Relaxed crystal structures

SrCuN (P42/mmc), relaxed in r2SCAN+rVV10:
{"group": "P4_2/mmc", "cell": {"a": 3.72, "c": 7.42}, "sites": [["Sr", "2e", 0, 0, 0.25], ["Cu", "2b", 0.5, 0.5, 0], ["N", "2c", 0, 0.5, 0]]}

LiSr2CuN2 (Pmmm), relaxed in r2SCAN+rVV10:
{"group": "Pmmm", "cell": {"a": 3.962, "b": 3.691, "c": 7.203}, "sites": [["Sr", "2q", 0, 0, 0.2501], ["Li", "1f", 0.5, 0.5, 0], ["N", "1e", 0, 0.5, 0], ["Cu", "1h", 0.5, 0.5, 0.5], ["N", "1d", 0.5, 0, 0.5]]}

Sr2CuNTe (P4/mmm), relaxed in r2SCAN+rVV10:
{"group": "P4/mmm", "cell": {"a": 5.407, "c": 3.871}, "sites": [["N", "1a", 0, 0, 0], ["Cu", "1b", 0, 0, 0.5], ["Sr", "2f", 0, 0.5, 0], ["Te", "1d", 0.5, 0.5, 0.5]]}

Sr2BeN2 (I4/mmm), relaxed in r2SCAN+rVV10:
{"group": "I4/mmm", "cell": {"a": 3.8, "c": 11.806}, "sites": [["Be", "2a", 0, 0, 0], ["Sr", "4e", 0, 0, 0.3483], ["N", "4e", 0, 0, 0.1303]]}

Sr2CdN2 (I4/mmm), relaxed in r2SCAN+rVV10:
{"group": "I4/mmm", "cell": {"a": 3.834, "c": 13.635}, "sites": [["Cd", "2a", 0, 0, 0], ["Sr", "4e", 0, 0, 0.3356], ["N", "4e", 0, 0, 0.15]]}

SrCuN (Cmcm), relaxed in r2SCAN+rVV10:
{"group": "Cmcm", "cell": {"a": 5.167, "b": 9.377, "c": 4.715}, "sites": [["Cu", "4a", 0, 0, 0], ["N", "4c", 0, 0.1555, 0.25], ["Sr", "4c", 0, 0.6984, 0.25]]}

LiSr2CuN2 (C2/m), relaxed in r2SCAN+rVV10:
{"group": "C2/m", "cell": {"a": 9.836, "b": 5.126, "c": 4.594, "beta": 94.56}, "sites": [["Cu", "2a", 0, 0, 0], ["Li", "2c", 0, 0, 0.5], ["N", "4i", 0.1528, 0, 0.2599], ["Sr", "4i", 0.7028, 0, 0.24]]}
